Relaxed surfaces of AlZn4CuS6 (C2)

Miller indices refer to the conventional cell with roughly a = 5.4 Å, b = 16.2 Å, c = 5.4 Å, beta = 90.1°. A slab's termination, or an adsorbate's site, needn't be the most stable one. Unless it was free, the lattice is the bulk crystal's, which may come from another functional.

A (101) slab with CO added as an adsorbate (Al4CCu4OS24Zn16), relaxed in r2SCAN with the first 24 atoms held:
50
Lattice="7.5765 0 0 0 16.0555 0 0 0 19.9066" pbc="T T F"
S 7.573 14.771 5.575
S 7.567 4.105 5.727
S 3.834 9.112 5.705
S 7.521 9.113 5.703
S 3.784 14.838 5.727
S 3.78 4.161 5.882
Zn 5.713 13.735 6.227
Cu 1.867 13.791 6.233
Zn 1.856 3.101 6.361
Zn 5.704 3.095 6.375
Zn 1.89 8.105 6.374
Al 5.678 8.126 6.426
Zn 0.014 10.65 7.542
Zn 3.768 10.656 7.544
S 1.89 11.956 7.524
Zn 0.013 15.964 7.467
S 5.68 11.92 7.635
Al 3.774 16.009 7.579
S 1.917 1.3 7.817
S 5.647 1.292 7.828
Cu 0.007 5.091 7.79
Zn 3.769 5.227 7.924
S 5.729 6.568 7.948
S 1.838 6.583 8.013
S 3.835 14.613 9.396
Zn 1.903 13.256 9.483
S 7.522 14.603 9.465
S 0.026 9.308 9.585
S 3.755 9.321 9.59
Cu 5.668 13.121 9.616
S 7.573 3.898 9.777
Al 1.903 7.972 9.829
Zn 1.921 2.646 9.853
Zn 5.654 2.638 9.855
S 3.789 3.962 9.879
Zn 5.651 7.924 9.931
Al 0 0.124 10.971
Zn 3.787 0.086 11.029
Zn 3.817 11.124 11.046
Zn 7.547 11.115 11.031
Zn 7.531 5.716 11.198
S 1.893 12.185 11.522
S 1.848 1.104 11.696
S 5.729 1.103 11.698
S 1.901 6.789 11.67
S 5.684 12.127 11.676
Cu 3.776 5.358 11.797
S 5.637 6.713 11.802
C 3.668 4.348 13.312
O 3.65 3.75 14.278
